Relaxed structures from a DFT study of cyclo[CH(SiH2)CHCHCHCH] adsorbed on Si-terminated tetragonal MoSi2(112)

They can include metastable forms and reference structures, such as a clean host or a free molecule. Learned potentials proposed many of the starting structures, and made any amorphous part.

A slab (C5H7Mo24Si61), relaxed in rev-vdW-DF2 with the first 48 atoms held:
97
Lattice="12.8556 0 0 -3.222 9.6417 0 0 0 25" pbc="T T F"
Si 3.178 3.18 6
Si 9.606 3.18 6
Si -0.039 6.394 6
Si 6.389 6.394 6
Si 3.172 9.608 6
Si 9.6 9.608 6
Si 5.609 2.397 6.673
Si 12.036 2.397 6.673
Si 2.392 5.611 6.673
Si 8.82 5.611 6.673
Si -0.825 8.825 6.673
Si 5.603 8.825 6.673
Mo 1.581 1.583 7.321
Mo 8.009 1.583 7.321
Mo 4.793 4.797 7.321
Mo 11.22 4.797 7.321
Mo 1.576 8.011 7.321
Mo 8.004 8.011 7.321
Si 3.982 0.769 7.968
Si 10.41 0.769 7.968
Si 0.765 3.983 7.968
Si 7.193 3.983 7.968
Si 3.977 7.197 7.968
Si 10.404 7.197 7.968
Si 3.196 3.199 8.641
Si 9.624 3.199 8.641
Si -0.02 6.413 8.641
Si 6.407 6.413 8.641
Si 3.191 9.627 8.641
Si 9.619 9.627 8.641
Mo 5.597 2.385 9.289
Mo 12.024 2.385 9.289
Mo 2.38 5.599 9.289
Mo 8.808 5.599 9.289
Mo -0.836 8.813 9.289
Mo 5.591 8.813 9.289
Si 1.57 1.571 9.937
Si 7.997 1.571 9.937
Si 4.781 4.785 9.937
Si 11.209 4.785 9.937
Si 1.564 7.999 9.937
Si 7.992 7.999 9.937
Si 4 0.787 10.609
Si 10.428 0.787 10.609
Si 0.784 4.001 10.609
Si 7.212 4.001 10.609
Si 3.995 7.215 10.609
Si 10.423 7.215 10.609
Mo 3.192 3.184 11.248
Mo 9.613 3.183 11.28
Mo -0.025 6.391 11.254
Mo 6.416 6.425 11.301
Mo 3.185 9.633 11.278
Mo 9.607 9.633 11.28
Si -0.791 8.775 11.836
Si 5.614 2.401 11.862
Si 11.966 2.437 11.855
Si 2.38 5.593 11.858
Si 8.835 5.606 11.883
Si 5.597 8.824 11.9
Si 1.673 1.616 12.528
Si 8.014 8.03 12.548
Si 8.001 1.599 12.737
Si 4.75 4.776 12.708
Si 11.227 4.762 12.833
Si 1.547 8.007 12.755
Mo -2.406 7.224 13.121
Mo 3.986 7.213 13.121
Mo 4.008 0.814 13.187
Mo 0.818 3.984 13.172
Mo 7.227 4.038 13.174
Mo 10.42 0.791 13.261
Si 3.173 3.225 13.864
Si 9.609 3.224 13.888
Si 6.201 6.268 13.934
Si -0.099 6.408 13.876
Si 3.136 9.623 13.871
Si -0.229 1.832 14.128
Si -1.198 9.213 14.191
Si 5.579 2.566 14.347
Si 2.29 5.82 14.333
Si 5.42 8.949 14.447
Si 8.9 5.755 14.479
Si 9.144 9.01 14.452
C 6.637 6.821 15.766
Si 10.288 1.169 15.858
C 8.149 6.783 16.032
C 6.097 8.223 16.126
C 8.562 8.288 16.148
H 6.106 6.017 16.307
H 8.988 1.673 16.442
H 11.353 2.092 16.428
C 7.301 9.053 16.63
H 9.404 8.406 16.849
H 5.282 8.178 16.864
H 8.386 6.261 16.975
H 7.291 9.123 17.733

A slab (C5H7Mo24Si61), relaxed in rev-vdW-DF2 with the first 48 atoms held:
97
Lattice="12.8556 0 0 -3.222 9.6417 0 0 0 25" pbc="T T F"
Si 3.178 3.18 6
Si 9.606 3.18 6
Si -0.039 6.394 6
Si 6.389 6.394 6
Si 3.172 9.608 6
Si 9.6 9.608 6
Si 5.609 2.397 6.673
Si 12.036 2.397 6.673
Si 2.392 5.611 6.673
Si 8.82 5.611 6.673
Si -0.825 8.825 6.673
Si 5.603 8.825 6.673
Mo 1.581 1.583 7.321
Mo 8.009 1.583 7.321
Mo 4.793 4.797 7.321
Mo 11.22 4.797 7.321
Mo 1.576 8.011 7.321
Mo 8.004 8.011 7.321
Si 3.982 0.769 7.968
Si 10.41 0.769 7.968
Si 0.765 3.983 7.968
Si 7.193 3.983 7.968
Si 3.977 7.197 7.968
Si 10.404 7.197 7.968
Si 3.196 3.199 8.641
Si 9.624 3.199 8.641
Si -0.02 6.413 8.641
Si 6.407 6.413 8.641
Si 3.191 9.627 8.641
Si 9.619 9.627 8.641
Mo 5.597 2.385 9.289
Mo 12.024 2.385 9.289
Mo 2.38 5.599 9.289
Mo 8.808 5.599 9.289
Mo -0.836 8.813 9.289
Mo 5.591 8.813 9.289
Si 1.57 1.571 9.937
Si 7.997 1.571 9.937
Si 4.781 4.785 9.937
Si 11.209 4.785 9.937
Si 1.564 7.999 9.937
Si 7.992 7.999 9.937
Si 4 0.787 10.609
Si 10.428 0.787 10.609
Si 0.784 4.001 10.609
Si 7.212 4.001 10.609
Si 3.995 7.215 10.609
Si 10.423 7.215 10.609
Mo 3.187 3.193 11.256
Mo 9.601 3.188 11.255
Mo -0.027 6.399 11.252
Mo 6.406 6.396 11.271
Mo 3.192 9.628 11.281
Mo 9.605 9.618 11.258
Si 5.583 2.421 11.825
Si 12.055 2.361 11.831
Si 2.392 5.62 11.849
Si -0.815 8.832 11.848
Si 8.816 5.605 11.873
Si 5.613 8.825 11.858
Si 8.049 1.588 12.642
Si 4.774 4.782 12.726
Si 11.223 4.835 12.651
Si 8.045 8 12.746
Si 1.558 1.58 12.793
Si 1.562 7.998 12.757
Mo 4.013 0.801 13.16
Mo 10.446 0.811 13.191
Mo 0.798 4.034 13.156
Mo 7.208 4.032 13.214
Mo -2.396 7.221 13.156
Mo 4.028 7.224 13.175
Si 6.448 6.394 13.828
Si 3.208 3.16 13.856
Si -0.01 6.415 13.858
Si 3.211 9.521 13.86
Si 9.585 9.632 13.88
Si 11.792 2.788 14.214
Si 5.887 2.133 14.299
Si 9.337 2.933 14.345
Si 2.505 5.573 14.334
Si 5.842 8.708 14.348
Si -0.828 8.905 14.316
Si 9.21 5.431 14.441
Si 6.62 4.081 15.614
H 5.961 2.475 15.948
C 9.131 2.854 16.325
H 5.458 4.728 16.307
C 9.105 5.221 16.428
H 8.821 1.855 16.659
C 8.173 4.007 16.694
C 10.449 3.358 16.855
C 10.435 4.71 16.9
H 8.78 6.18 16.86
H 11.289 2.716 17.123
H -1.578 5.356 17.149
H 7.91 3.964 17.769

A slab (C5H7Mo24Si61), relaxed in rev-vdW-DF2 with the first 48 atoms held:
97
Lattice="12.8556 0 0 -3.222 9.6417 0 0 0 25" pbc="T T F"
Si 3.178 3.18 6
Si 9.606 3.18 6
Si -0.039 6.394 6
Si 6.389 6.394 6
Si 3.172 9.608 6
Si 9.6 9.608 6
Si 5.609 2.397 6.673
Si 12.036 2.397 6.673
Si 2.392 5.611 6.673
Si 8.82 5.611 6.673
Si -0.825 8.825 6.673
Si 5.603 8.825 6.673
Mo 1.581 1.583 7.321
Mo 8.009 1.583 7.321
Mo 4.793 4.797 7.321
Mo 11.22 4.797 7.321
Mo 1.576 8.011 7.321
Mo 8.004 8.011 7.321
Si 3.982 0.769 7.968
Si 10.41 0.769 7.968
Si 0.765 3.983 7.968
Si 7.193 3.983 7.968
Si 3.977 7.197 7.968
Si 10.404 7.197 7.968
Si 3.196 3.199 8.641
Si 9.624 3.199 8.641
Si -0.02 6.413 8.641
Si 6.407 6.413 8.641
Si 3.191 9.627 8.641
Si 9.619 9.627 8.641
Mo 5.597 2.385 9.289
Mo 12.024 2.385 9.289
Mo 2.38 5.599 9.289
Mo 8.808 5.599 9.289
Mo -0.836 8.813 9.289
Mo 5.591 8.813 9.289
Si 1.57 1.571 9.937
Si 7.997 1.571 9.937
Si 4.781 4.785 9.937
Si 11.209 4.785 9.937
Si 1.564 7.999 9.937
Si 7.992 7.999 9.937
Si 4 0.787 10.609
Si 10.428 0.787 10.609
Si 0.784 4.001 10.609
Si 7.212 4.001 10.609
Si 3.995 7.215 10.609
Si 10.423 7.215 10.609
Mo 3.189 3.197 11.262
Mo 9.609 3.191 11.253
Mo -0.036 6.399 11.261
Mo 6.411 6.418 11.325
Mo 3.176 9.608 11.331
Mo 9.618 9.608 11.255
Si 12.044 2.407 11.839
Si -0.834 8.825 11.848
Si 5.61 2.4 11.865
Si 2.374 5.613 11.862
Si 8.813 5.621 11.857
Si 5.623 8.799 11.885
Si 1.576 1.553 12.706
Si 8.029 1.607 12.669
Si 4.78 4.802 12.71
Si 11.228 4.769 12.724
Si 1.559 7.998 12.667
Si 8.027 8.031 12.686
Mo 10.466 0.821 13.126
Mo 4.016 0.827 13.179
Mo 0.798 4.011 13.164
Mo 7.233 4.033 13.187
Mo -2.401 7.228 13.171
Mo 3.985 7.21 13.189
Si 3.156 3.148 13.829
Si 0.029 6.363 13.849
Si 9.653 3.107 13.857
Si 9.622 9.562 13.856
Si 6.38 0.064 13.969
Si 6.299 6.36 14.003
Si -0.599 2.282 14.308
Si 9.132 5.424 14.304
Si -0.642 8.749 14.333
Si 5.569 2.592 14.36
Si 5.524 9.169 14.385
Si 2.624 5.424 14.479
Si 3.156 7.838 15.487
C 6.668 7.139 15.846
H 2.574 5.28 15.986
H 7.754 7.266 15.962
H 1.792 7.734 16.115
C 5.839 8.419 16.118
C 6.037 6.109 16.722
H 6.406 9.122 16.749
C 4.543 7.938 16.819
H 6.455 5.11 16.855
C 4.88 6.544 17.261
H 4.22 8.599 17.64
H 4.234 5.952 17.911
